Relaxed structures from a DFT study of an O vacancy in amorphous InGaZnO4 of low density (5.53 g/cm³)

They can include metastable forms and reference structures, such as a clean host or a free molecule. Learned potentials proposed many of the starting structures, and made any amorphous part.

A periodic cell (Ga24In24O95Zn24, charge +2), relaxed in r2SCAN:
167
Lattice="13.1141 0 0 0 13.1141 0 0 0 13.1141" pbc="T T T"
Zn 6.408 7.457 0.024
In 5.607 0.965 0.078
Ga 7.128 3.55 0.159
O 5.354 3.119 0.346
O 11.98 0.426 0.435
In 9.374 6.307 0.429
O 11.83 9.82 0.351
O 11.418 5.984 0.528
O 7.711 1.773 0.603
Zn 0.644 10.053 0.614
O 2.046 2.267 0.731
O 3.46 5.384 0.674
Zn 1.9 4.18 0.89
O 6.066 12.22 0.882
O 6.508 9.226 0.99
O 3.72 8.337 1.055
Ga 4.737 9.926 1.053
In 7.686 10.972 1.099
O 8.118 4.693 1.181
O 2.23 12.31 1.293
Ga 4.22 6.721 1.697
O 9.758 0.511 1.827
Ga 2.587 0.913 1.833
O 6.04 6.54 1.751
In 10.775 9.12 2.021
O 9.467 10.683 2.048
O 4.442 1.073 2.079
Ga 11.586 0.697 2.222
Zn 4.651 3.135 2.15
O 9.305 7.569 2.17
Zn 12.267 5.779 2.291
Ga 8.315 1.535 2.352
O 1.246 9.789 2.415
O 0.826 4.645 2.5
O 12.348 7.712 2.493
O 4.243 10.8 2.619
Ga 2.426 11.149 2.744
O 11.755 2.444 2.825
Ga 7.599 4.521 3.016
In 7.288 7.758 2.979
In 5.457 12.565 2.995
Zn 0.495 2.771 3.316
O 8.856 3.066 3.258
O 3.327 6.599 3.326
O 6.984 11.146 3.253
O 1.706 1.323 3.353
O 6.054 3.679 3.387
O 7.122 0.782 3.523
O 3.335 3.72 3.53
O 12.418 12.797 3.454
Ga 2.226 5.156 3.636
Ga 0.153 8.882 3.578
Zn 9.872 6.606 3.823
Ga 10.561 3.363 3.863
O 11.166 5.113 3.883
O 11.702 9.888 3.892
Zn 8.824 10.892 3.878
O 8.019 5.985 3.98
O 5.545 8.316 4
O 8.118 9.104 4.502
O 2.063 11.624 4.465
Ga 11.613 11.583 4.553
Ga 4.439 7.106 4.713
In 6.161 10.078 4.863
In 0.963 0.223 4.962
O 9.887 11.991 5.003
In 4.76 3.643 5.092
O 0.505 8.226 5.238
Ga 6.8 1.161 5.272
O 1.66 5.51 5.337
O 5.047 11.837 5.318
O 4.973 1.579 5.403
O 0.28 2.198 5.371
O 5.113 5.659 5.648
O 10.393 7.252 5.579
O 10.43 3.167 5.726
O 3.45 8.079 5.9
Zn 3.172 11.605 5.984
O 12.609 12.139 6.036
Ga 1.809 7.247 6.061
Zn 8.854 8.365 6.112
O 7.178 2.736 6.19
Zn 1.312 3.718 6.172
In 11.008 5.308 6.319
Zn 11.998 8.149 6.353
O 7.434 12.991 6.494
Zn 3.599 1.309 6.749
O 3.102 3.254 6.764
O 2.149 0.117 6.886
In 11.958 2.13 6.884
O 12.664 4.149 7.036
O 6.14 9.84 7.001
In 9.313 12.199 6.977
In 8.878 2.89 7.298
O 9.077 10.009 7.276
O 7.705 7.34 7.422
Zn 4.433 8.929 7.363
In 5.924 6.063 7.487
In 5.777 11.984 7.45
O 12.033 9.545 7.608
O 3.663 10.697 7.649
Ga 12.585 11.271 7.635
O 10.055 1.228 7.733
O 9.411 4.844 7.674
O 11.875 6.677 7.745
Zn 6.05 2.212 7.753
O 1.563 7.073 7.831
Zn 0.321 5.594 8.117
O 4.981 0.688 8.206
O 5.363 4.052 8.201
O 10.887 11.845 8.394
O 12.69 1.171 8.57
Ga 8.664 6.216 8.596
O 4.673 7.394 8.595
In 7.542 9.561 8.625
Zn 10.523 9.827 8.746
In 3.341 3.791 8.85
O 0.815 11.444 8.869
In 1.48 0.433 9.099
O 7.497 2.665 9.058
Ga 2.596 10.813 9.125
O 7.046 11.557 9.114
Zn 2.759 7.446 9.214
O 1.481 4.577 9.253
O 7.002 5.76 9.404
Zn 11.66 7.367 9.528
In 11.009 0.456 9.586
O 2.926 1.942 9.722
O 9.704 7.087 9.761
Ga 6.337 4.132 9.97
O 2.424 9.243 10.076
O 3.055 12.275 10.083
Zn 4.501 0.521 10.161
O 9.291 9.826 10.21
Zn 5.783 7.222 10.263
O 7.052 8.599 10.356
O 11.995 9.044 10.593
Ga 7.831 1.856 10.7
O 4.578 4.348 10.659
Ga 1.102 5.385 10.862
O 12.649 6.26 10.868
Zn 0.629 9.746 10.861
Zn 7.525 11.963 10.88
O 9.52 1.191 10.966
O 2.573 6.574 10.989
O 6.52 0.608 11.132
O 0.707 0.874 11.136
Ga 8.728 8.038 11.052
O 11.349 12.291 11.322
O 7.379 3.518 11.443
In 2.282 2.092 11.783
In 10.59 10.287 11.797
O 4.885 7.042 11.94
O 1.923 4.2 12.009
Ga 3.803 5.414 11.953
O 3.836 0.644 12.11
In 3.079 8.443 12.137
O 7.887 6.726 12.174
O 0.959 11.28 12.166
Ga 12.981 12.764 12.19
Zn 2.924 11.963 12.291
O 10.015 8.236 12.447
O 8.724 11.635 12.392
In 12.184 7.613 12.476
O 1.006 8.498 12.54
O 3.963 10.349 12.531
In 9.926 0.247 12.829

A periodic cell (Ga24In24O95Zn24, charge +2), relaxed in HSE06:
167
Lattice="13.1141 0 0 0 13.1141 0 0 0 13.1141" pbc="T T T"
Zn 6.411 7.495 0.011
In 5.609 0.978 0.062
Ga 7.158 3.542 0.169
O 11.958 0.434 0.416
O 5.393 3.097 0.374
In 9.37 6.316 0.444
O 11.807 9.834 0.351
O 11.404 5.998 0.517
O 7.75 1.781 0.603
Zn 0.619 10.054 0.619
O 2.067 2.26 0.726
O 3.48 5.381 0.653
Zn 1.917 4.173 0.874
O 6.476 9.278 0.914
O 6.118 12.277 0.887
O 3.7 8.323 1.043
Ga 4.708 9.911 1.039
In 7.679 10.969 1.086
O 8.123 4.698 1.196
O 2.22 12.319 1.296
O 6.051 6.593 1.746
Ga 4.23 6.717 1.68
O 9.758 0.49 1.819
Ga 2.585 0.913 1.84
In 10.769 9.114 2.009
O 9.437 10.643 2.037
O 4.438 1.055 2.09
Ga 11.579 0.697 2.207
Zn 4.685 3.096 2.18
O 9.3 7.565 2.183
Zn 12.273 5.776 2.272
Ga 8.325 1.516 2.352
O 1.242 9.794 2.418
O 0.848 4.645 2.488
O 12.335 7.714 2.49
O 4.238 10.817 2.587
Ga 2.421 11.156 2.739
O 11.746 2.435 2.828
Ga 7.624 4.493 3.031
In 7.302 7.718 3.029
In 5.478 12.554 2.964
Zn 0.483 2.769 3.301
O 8.871 3.044 3.26
O 3.358 6.578 3.314
O 6.973 11.13 3.258
O 1.697 1.329 3.353
O 6.066 3.688 3.415
O 12.41 12.806 3.443
O 7.123 0.779 3.53
O 3.35 3.715 3.543
Ga 2.242 5.15 3.625
Ga 0.144 8.882 3.568
O 11.173 5.109 3.849
Zn 9.893 6.598 3.836
Ga 10.569 3.369 3.871
O 11.702 9.898 3.862
Zn 8.821 10.865 3.864
O 8.039 5.959 3.988
O 5.565 8.31 4.026
O 8.111 9.091 4.52
O 2.075 11.647 4.454
Ga 11.619 11.585 4.533
Ga 4.446 7.099 4.711
In 6.165 10.078 4.873
In 0.962 0.227 4.958
O 9.891 11.963 4.994
In 4.755 3.652 5.1
O 0.5 8.217 5.224
Ga 6.821 1.154 5.282
O 1.674 5.511 5.32
O 5.057 11.829 5.34
O 0.275 2.192 5.382
O 5.01 1.615 5.462
O 10.393 7.228 5.605
O 10.447 3.203 5.737
O 5.111 5.656 5.659
O 3.45 8.073 5.882
Ga 1.812 7.248 6.042
Zn 3.172 11.615 5.985
O 12.617 12.129 6.013
Zn 8.838 8.344 6.131
O 7.235 2.708 6.205
Zn 1.32 3.717 6.159
In 11.005 5.308 6.361
Zn 12.012 8.139 6.369
O 7.449 12.971 6.501
Zn 3.601 1.319 6.772
O 3.101 3.26 6.779
O 2.15 0.127 6.876
In 11.97 2.152 6.898
O 12.676 4.157 7.037
O 6.14 9.841 7.009
In 9.322 12.181 6.95
In 8.9 2.897 7.323
O 9.053 10.008 7.294
O 7.689 7.288 7.405
Zn 4.426 8.931 7.351
In 5.78 11.985 7.45
In 5.906 6.054 7.499
O 12.006 9.562 7.592
O 3.643 10.686 7.649
Ga 12.576 11.276 7.616
O 10.081 1.255 7.731
Zn 6.066 2.214 7.745
O 9.434 4.832 7.723
O 11.889 6.673 7.756
O 1.571 7.083 7.81
Zn 0.345 5.599 8.109
O 4.993 0.684 8.21
O 5.357 4.048 8.21
O 10.875 11.867 8.367
O 12.686 1.18 8.578
Ga 8.643 6.206 8.606
O 4.661 7.391 8.586
In 7.529 9.592 8.643
Zn 10.511 9.845 8.747
O 0.805 11.456 8.841
In 3.345 3.777 8.858
In 1.464 0.431 9.101
O 7.496 2.676 9.072
Ga 2.575 10.812 9.115
O 6.983 11.546 9.147
Zn 2.742 7.449 9.217
O 1.514 4.605 9.253
O 6.986 5.754 9.409
Zn 11.646 7.334 9.545
In 11.004 0.462 9.575
O 2.905 1.94 9.72
O 9.691 7.092 9.748
Ga 6.336 4.129 9.976
Zn 4.476 0.513 10.148
O 2.402 9.248 10.075
O 3.026 12.274 10.072
Zn 5.776 7.238 10.249
O 9.292 9.832 10.222
O 7.071 8.586 10.337
O 11.986 9.036 10.594
Ga 7.846 1.874 10.71
O 4.58 4.349 10.663
Ga 1.105 5.374 10.869
O 12.654 6.246 10.879
Zn 0.615 9.746 10.875
Zn 7.496 11.98 10.902
O 9.532 1.202 10.963
O 2.564 6.577 11.002
O 6.539 0.63 11.148
O 0.711 0.871 11.139
Ga 8.739 8.039 11.05
O 11.339 12.293 11.302
O 7.383 3.527 11.452
In 2.275 2.082 11.783
In 10.591 10.289 11.794
Ga 3.817 5.437 11.94
O 4.879 7.063 11.927
O 1.907 4.179 12.002
O 3.842 0.646 12.097
In 3.051 8.444 12.139
O 7.902 6.749 12.192
O 0.933 11.288 12.171
Ga 12.96 12.77 12.177
Zn 2.902 11.967 12.292
O 10.026 8.237 12.442
O 8.729 11.645 12.395
In 12.172 7.608 12.463
O 0.983 8.495 12.545
O 3.921 10.342 12.53
In 9.916 0.253 12.82

A periodic cell (Ga24In24O95Zn24, charge +2), relaxed in r2SCAN:
167
Lattice="13.1141 0 0 0 13.1141 0 0 0 13.1141" pbc="T T T"
Zn 6.396 7.499 0.01
In 5.579 0.961 0.076
Ga 7.084 3.538 0.167
O 5.306 3.123 0.338
O 11.998 0.507 0.397
O 11.771 10.338 0.426
In 9.41 6.24 0.488
O 7.654 1.772 0.619
O 11.401 5.693 0.562
Zn 0.581 10.159 0.569
O 2.049 2.27 0.712
O 3.433 5.407 0.651
Zn 1.904 4.175 0.874
O 5.995 12.208 0.876
O 3.688 8.337 1.032
O 6.474 9.249 0.978
Ga 4.705 9.941 1.04
In 7.64 11.006 1.071
O 8.083 4.684 1.176
O 2.188 12.304 1.267
O 6.034 6.553 1.724
Ga 4.214 6.729 1.679
O 9.758 0.513 1.793
Ga 2.562 0.901 1.808
In 10.738 9.171 1.832
O 4.416 1.061 2.079
O 12.396 7.716 2.131
O 9.368 10.646 2.051
Ga 11.587 0.693 2.192
Zn 4.637 3.109 2.158
O 9.333 7.564 2.175
Ga 8.314 1.524 2.342
Zn 12.243 5.719 2.331
O 1.251 9.774 2.333
O 0.836 4.639 2.501
O 4.21 10.8 2.611
Ga 2.396 11.145 2.721
O 11.743 2.429 2.848
Ga 7.588 4.508 3.016
In 7.287 7.769 2.956
In 5.432 12.56 3.007
O 1.683 1.313 3.329
Zn 0.485 2.77 3.311
O 8.853 3.061 3.251
O 3.334 6.58 3.312
O 6.944 11.134 3.261
O 6.045 3.669 3.384
Ga 0.123 8.82 3.407
O 12.408 12.756 3.401
O 7.126 0.766 3.518
O 3.334 3.692 3.539
Ga 2.24 5.135 3.634
Zn 9.839 6.617 3.844
O 11.69 9.821 3.762
Ga 10.551 3.367 3.868
O 11.152 5.125 3.885
Zn 8.785 10.854 3.875
O 7.996 5.984 3.962
O 5.532 8.309 3.97
O 2.036 11.604 4.447
O 8.092 9.077 4.526
Ga 11.622 11.51 4.485
Ga 4.447 7.092 4.7
In 0.938 0.213 4.931
In 6.135 10.06 4.864
O 0.446 8.073 5.047
O 9.903 11.902 4.986
In 4.765 3.633 5.098
Ga 6.822 1.135 5.272
O 1.706 5.488 5.345
O 5.029 11.825 5.324
O 4.994 1.565 5.393
O 0.282 2.202 5.359
O 5.123 5.657 5.65
O 10.379 7.234 5.589
O 10.421 3.199 5.734
O 3.44 8.093 5.853
Ga 1.799 7.26 5.987
Zn 3.15 11.594 5.966
O 12.583 12.148 5.973
Zn 8.86 8.372 6.138
O 7.197 2.71 6.191
Zn 1.324 3.703 6.165
Zn 12.017 8.129 6.295
In 10.99 5.315 6.362
O 7.453 12.947 6.482
Zn 3.609 1.283 6.721
O 3.118 3.234 6.748
O 2.143 0.115 6.853
In 11.958 2.144 6.868
O 12.676 4.168 7.028
O 6.141 9.819 7.005
In 9.339 12.152 6.956
In 8.879 2.893 7.32
Zn 4.42 8.916 7.34
O 9.094 9.98 7.339
O 11.994 9.598 7.423
In 5.779 11.965 7.446
In 5.95 6.062 7.486
O 7.729 7.325 7.451
O 3.65 10.68 7.628
Ga 12.587 11.288 7.578
O 10.065 1.233 7.712
Zn 6.057 2.201 7.746
O 9.411 4.842 7.728
O 11.866 6.705 7.768
O 1.533 7.172 7.768
Zn 0.344 5.647 8.054
O 4.988 0.677 8.188
O 5.381 4.052 8.184
O 10.898 11.845 8.385
O 12.697 1.186 8.546
O 4.66 7.382 8.576
In 7.539 9.55 8.646
Ga 8.671 6.219 8.659
In 3.361 3.786 8.822
Zn 10.603 9.818 8.778
O 0.818 11.454 8.81
In 1.482 0.435 9.072
O 7.488 2.665 9.068
Ga 2.583 10.808 9.101
O 7.019 11.535 9.135
O 1.53 4.657 9.191
Zn 2.737 7.453 9.179
O 6.998 5.76 9.432
In 11.008 0.475 9.559
Zn 11.678 7.359 9.586
O 2.928 1.949 9.698
O 9.736 7.045 9.84
Ga 6.332 4.126 9.966
O 3.061 12.275 10.044
Zn 4.508 0.521 10.143
O 2.406 9.242 10.068
Zn 5.769 7.242 10.245
O 11.971 9.2 10.325
O 9.314 9.796 10.301
O 7.092 8.558 10.358
O 4.57 4.351 10.642
Ga 7.825 1.862 10.714
Ga 1.129 5.382 10.825
Zn 0.595 9.747 10.809
O 12.677 6.26 10.915
Zn 7.51 11.979 10.886
O 9.513 1.201 10.953
O 2.571 6.604 10.986
O 6.494 0.626 11.126
O 0.719 0.886 11.106
Ga 8.811 8.081 11.094
O 11.361 12.339 11.281
O 7.364 3.527 11.454
In 2.285 2.094 11.761
In 10.72 10.29 11.76
Ga 3.813 5.427 11.94
O 4.895 7.041 11.928
O 1.923 4.199 11.98
O 3.822 0.639 12.089
In 3.025 8.455 12.133
O 0.969 11.302 12.083
Zn 2.914 11.965 12.233
Ga 12.983 12.788 12.173
O 7.993 6.885 12.277
O 8.689 11.672 12.387
O 0.897 8.538 12.516
O 3.928 10.344 12.512
O 10.317 8.194 12.551
In 12.307 7.343 12.706
In 9.956 0.221 12.799

A periodic cell (Ga24In24O95Zn24, charge +2), relaxed in HSE06:
167
Lattice="13.1141 0 0 0 13.1141 0 0 0 13.1141" pbc="T T T"
In 5.577 0.981 0.061
Ga 7.111 3.531 0.18
O 11.975 0.519 0.378
O 5.34 3.105 0.369
O 11.747 10.376 0.434
O 11.388 5.688 0.547
In 9.406 6.238 0.51
O 7.686 1.78 0.624
O 3.462 5.401 0.634
Zn 0.555 10.165 0.573
O 2.07 2.262 0.705
Zn 1.929 4.167 0.86
O 6.425 9.319 0.862
O 6.043 12.274 0.885
O 3.666 8.323 1.014
Ga 4.666 9.93 1.015
In 7.628 11.006 1.042
O 8.084 4.687 1.2
O 2.172 12.314 1.272
O 6.052 6.619 1.722
Ga 4.231 6.73 1.66
O 9.756 0.487 1.785
Ga 2.557 0.901 1.819
In 10.729 9.152 1.798
O 9.325 10.581 2.021
O 4.408 1.045 2.095
O 12.391 7.713 2.112
Ga 11.577 0.691 2.178
Zn 4.67 3.07 2.193
O 9.332 7.544 2.196
Ga 8.323 1.499 2.344
Zn 12.256 5.703 2.305
O 1.242 9.779 2.335
O 0.861 4.635 2.487
O 4.202 10.816 2.573
Ga 2.388 11.151 2.715
O 11.733 2.418 2.853
Ga 7.616 4.469 3.042
In 7.311 7.706 3.03
In 5.45 12.548 2.975
O 1.671 1.318 3.332
Zn 0.471 2.768 3.301
O 8.87 3.032 3.259
O 3.369 6.559 3.297
O 6.934 11.118 3.261
O 6.054 3.678 3.417
Ga 0.107 8.816 3.392
O 12.396 12.763 3.391
O 7.126 0.761 3.527
O 3.347 3.688 3.555
Ga 2.258 5.132 3.62
O 11.68 9.821 3.725
O 11.167 5.116 3.846
Zn 8.787 10.815 3.846
Ga 10.561 3.371 3.881
Zn 9.87 6.594 3.86
O 8.025 5.942 3.989
O 5.558 8.297 4.001
O 2.048 11.63 4.433
O 8.09 9.06 4.548
Ga 11.625 11.503 4.458
Ga 4.451 7.084 4.697
In 0.932 0.216 4.928
In 6.14 10.061 4.867
O 0.438 8.076 5.035
O 9.903 11.861 4.972
In 4.757 3.643 5.11
Ga 6.843 1.127 5.283
O 1.712 5.495 5.322
O 5.04 11.819 5.34
O 0.272 2.196 5.373
O 5.033 1.602 5.458
O 10.384 7.207 5.617
O 10.438 3.244 5.75
O 5.12 5.656 5.662
O 3.437 8.088 5.831
O 12.593 12.12 5.944
Ga 1.797 7.265 5.963
Zn 3.151 11.608 5.963
O 7.258 2.679 6.21
Zn 1.329 3.707 6.15
Zn 8.85 8.345 6.16
Zn 12.028 8.123 6.314
In 10.988 5.318 6.418
O 7.47 12.924 6.489
Zn 3.608 1.295 6.743
O 2.142 0.124 6.843
O 3.116 3.244 6.761
In 11.97 2.173 6.888
In 9.34 12.111 6.923
O 12.69 4.179 7.035
O 6.136 9.82 7.004
Zn 4.409 8.918 7.322
In 8.901 2.908 7.35
O 7.715 7.279 7.444
O 11.963 9.61 7.418
O 9.073 9.968 7.365
In 5.78 11.966 7.441
In 5.934 6.054 7.497
O 3.631 10.67 7.625
Ga 12.575 11.287 7.558
O 10.099 1.279 7.721
Zn 6.072 2.204 7.738
O 1.542 7.183 7.742
O 9.433 4.836 7.786
O 11.882 6.705 7.787
Zn 0.368 5.656 8.05
O 5.001 0.673 8.19
O 5.375 4.051 8.191
O 10.88 11.868 8.353
O 12.696 1.193 8.554
O 4.651 7.382 8.564
Ga 8.653 6.215 8.68
In 7.513 9.568 8.651
In 3.365 3.773 8.829
Zn 10.591 9.838 8.794
O 0.807 11.464 8.781
In 1.466 0.433 9.072
O 7.484 2.68 9.084
Ga 2.562 10.807 9.087
O 1.57 4.695 9.193
Zn 2.725 7.454 9.176
O 6.96 11.519 9.157
O 6.984 5.753 9.439
In 11 0.484 9.545
Zn 11.672 7.344 9.607
O 2.908 1.948 9.693
O 9.727 7.057 9.839
Ga 6.332 4.122 9.974
O 3.033 12.275 10.03
Zn 4.487 0.517 10.129
O 2.381 9.245 10.059
Zn 5.761 7.252 10.232
O 7.11 8.538 10.329
O 11.957 9.207 10.32
O 9.313 9.805 10.341
O 4.572 4.349 10.646
Ga 7.837 1.882 10.726
Ga 1.139 5.373 10.833
Zn 0.581 9.747 10.816
O 9.522 1.219 10.949
O 12.69 6.253 10.925
Zn 7.482 12 10.895
O 2.57 6.609 11
O 6.506 0.652 11.133
O 0.724 0.882 11.109
Ga 8.819 8.092 11.095
O 11.347 12.348 11.259
O 7.368 3.539 11.467
In 2.279 2.085 11.761
In 10.734 10.295 11.764
Ga 3.834 5.448 11.93
O 4.901 7.054 11.92
O 1.914 4.181 11.975
O 3.827 0.643 12.073
In 2.992 8.453 12.131
O 0.937 11.311 12.083
Zn 2.884 11.974 12.217
Ga 12.959 12.797 12.159
O 8.022 6.923 12.302
O 8.678 11.702 12.387
O 0.872 8.536 12.518
O 3.867 10.339 12.505
O 10.351 8.204 12.581
In 12.303 7.325 12.705
In 9.944 0.23 12.788
Zn 6.406 7.544 13.111

A periodic cell (Ga24In24O95Zn24, charge +2), relaxed in r2SCAN:
167
Lattice="13.1141 0 0 0 13.1141 0 0 0 13.1141" pbc="T T T"
In 5.603 0.909 0.005
Zn 6.403 7.463 0.022
Ga 7.233 3.479 0.111
O 11.921 0.446 0.441
O 5.481 3.016 0.375
In 9.373 6.326 0.395
O 11.851 9.778 0.416
O 7.92 1.722 0.513
O 11.419 5.992 0.516
Zn 0.665 10.059 0.636
O 1.999 2.247 0.738
O 3.515 5.326 0.658
Zn 1.915 4.163 0.888
O 6.08 12.239 0.905
O 3.732 8.29 1.045
O 6.503 9.229 0.992
O 8.144 4.686 1.138
Ga 4.723 9.895 1.07
In 7.687 10.977 1.113
O 2.204 12.273 1.325
O 6.065 6.519 1.732
Ga 4.24 6.676 1.691
Ga 2.558 0.891 1.829
O 9.746 0.406 1.911
O 4.405 1.057 2.07
Zn 4.681 3.078 2.146
In 10.778 9.096 2.082
O 9.445 10.626 2.088
Ga 11.57 0.644 2.248
O 9.307 7.542 2.159
Ga 8.346 1.512 2.337
Zn 12.27 5.758 2.277
O 1.26 9.747 2.437
O 0.821 4.621 2.485
O 12.342 7.682 2.54
O 4.248 10.775 2.639
O 11.736 2.4 2.833
Ga 2.425 11.122 2.774
Ga 7.598 4.518 2.974
In 7.297 7.74 2.975
In 5.438 12.582 2.988
O 8.853 3.06 3.23
Zn 0.476 2.743 3.299
O 3.324 6.56 3.306
O 6.982 11.18 3.259
O 1.676 1.289 3.355
O 6.046 3.705 3.377
O 7.078 0.838 3.467
O 3.327 3.688 3.508
O 12.385 12.751 3.497
Ga 2.216 5.122 3.627
Ga 0.157 8.863 3.608
Zn 9.889 6.554 3.796
Ga 10.552 3.34 3.862
O 11.182 5.078 3.868
O 5.517 8.29 3.949
O 11.702 9.86 3.942
Zn 8.805 10.899 3.909
O 8.028 5.964 3.963
O 8.072 9.094 4.494
O 2.039 11.592 4.487
Ga 11.579 11.552 4.62
Ga 4.421 7.092 4.694
In 6.088 10.072 4.787
In 0.934 0.194 4.969
In 4.742 3.65 5.075
O 9.857 11.925 5.103
Ga 6.809 1.221 5.222
O 1.649 5.48 5.326
O 0.5 8.211 5.272
O 5.008 11.837 5.288
O 4.973 1.596 5.396
O 0.254 2.172 5.372
O 5.094 5.656 5.641
O 10.413 7.212 5.557
O 10.412 3.165 5.727
O 3.429 8.066 5.875
Zn 8.881 8.318 6.042
Zn 3.148 11.604 6.003
Ga 1.8 7.21 6.064
O 12.612 12.099 6.075
O 7.175 2.778 6.167
Zn 1.295 3.684 6.167
In 11.016 5.283 6.324
Zn 11.984 8.149 6.372
O 7.425 13.026 6.406
Zn 3.588 1.299 6.732
O 3.089 3.243 6.766
O 2.137 0.11 6.89
In 11.934 2.097 6.887
O 6.089 9.855 6.935
O 12.658 4.117 7.046
In 9.204 12.132 7.078
In 8.866 2.891 7.303
Zn 4.386 8.925 7.338
O 9.136 9.882 7.272
O 7.668 7.327 7.378
In 5.808 12.013 7.378
In 5.894 6.045 7.486
O 10.043 1.234 7.748
Zn 6.024 2.212 7.71
O 9.416 4.851 7.697
O 11.889 6.653 7.745
O 12.035 9.501 7.679
O 3.646 10.686 7.652
Ga 12.556 11.24 7.678
O 1.599 7.011 7.837
Zn 0.323 5.558 8.125
O 4.979 0.664 8.171
O 5.35 4.055 8.198
In 7.495 9.436 8.444
O 10.849 11.816 8.417
O 12.684 1.137 8.566
Ga 8.66 6.24 8.579
O 4.69 7.418 8.591
Zn 10.495 9.804 8.81
In 3.333 3.772 8.855
O 0.798 11.424 8.906
O 7.38 11.59 8.855
O 7.464 2.649 9.019
In 1.476 0.423 9.106
Ga 2.593 10.811 9.132
Zn 2.77 7.448 9.222
O 1.468 4.541 9.273
O 7.009 5.768 9.402
Zn 11.691 7.402 9.506
In 10.997 0.444 9.587
O 9.677 7.276 9.645
O 2.937 1.925 9.731
Ga 6.35 4.122 9.959
O 2.42 9.238 10.082
O 3.058 12.275 10.08
Zn 4.519 0.509 10.169
Zn 5.822 7.247 10.262
O 7.057 8.68 10.287
O 9.275 9.972 10.325
Ga 7.757 1.775 10.64
O 11.98 9.074 10.604
O 4.593 4.335 10.661
Zn 7.972 11.576 10.661
O 9.448 1.115 10.919
Ga 1.096 5.38 10.868
O 12.652 6.28 10.854
Zn 0.619 9.786 10.855
O 2.572 6.565 10.991
Ga 8.727 8.117 11.041
O 6.392 0.627 11.072
O 0.683 0.884 11.134
O 11.345 12.302 11.323
O 7.419 3.486 11.396
In 2.26 2.085 11.786
Ga 3.818 5.419 11.935
O 4.894 7.054 11.915
In 10.651 10.322 11.893
O 1.912 4.195 12.015
O 7.884 6.786 12.128
In 3.072 8.439 12.134
O 3.767 0.621 12.153
O 0.924 11.3 12.188
Ga 12.945 12.796 12.202
Zn 2.891 11.956 12.317
O 10.03 8.237 12.423
O 8.769 11.628 12.442
In 12.194 7.619 12.479
O 1.006 8.515 12.533
O 3.932 10.342 12.563
In 9.827 0.334 12.866
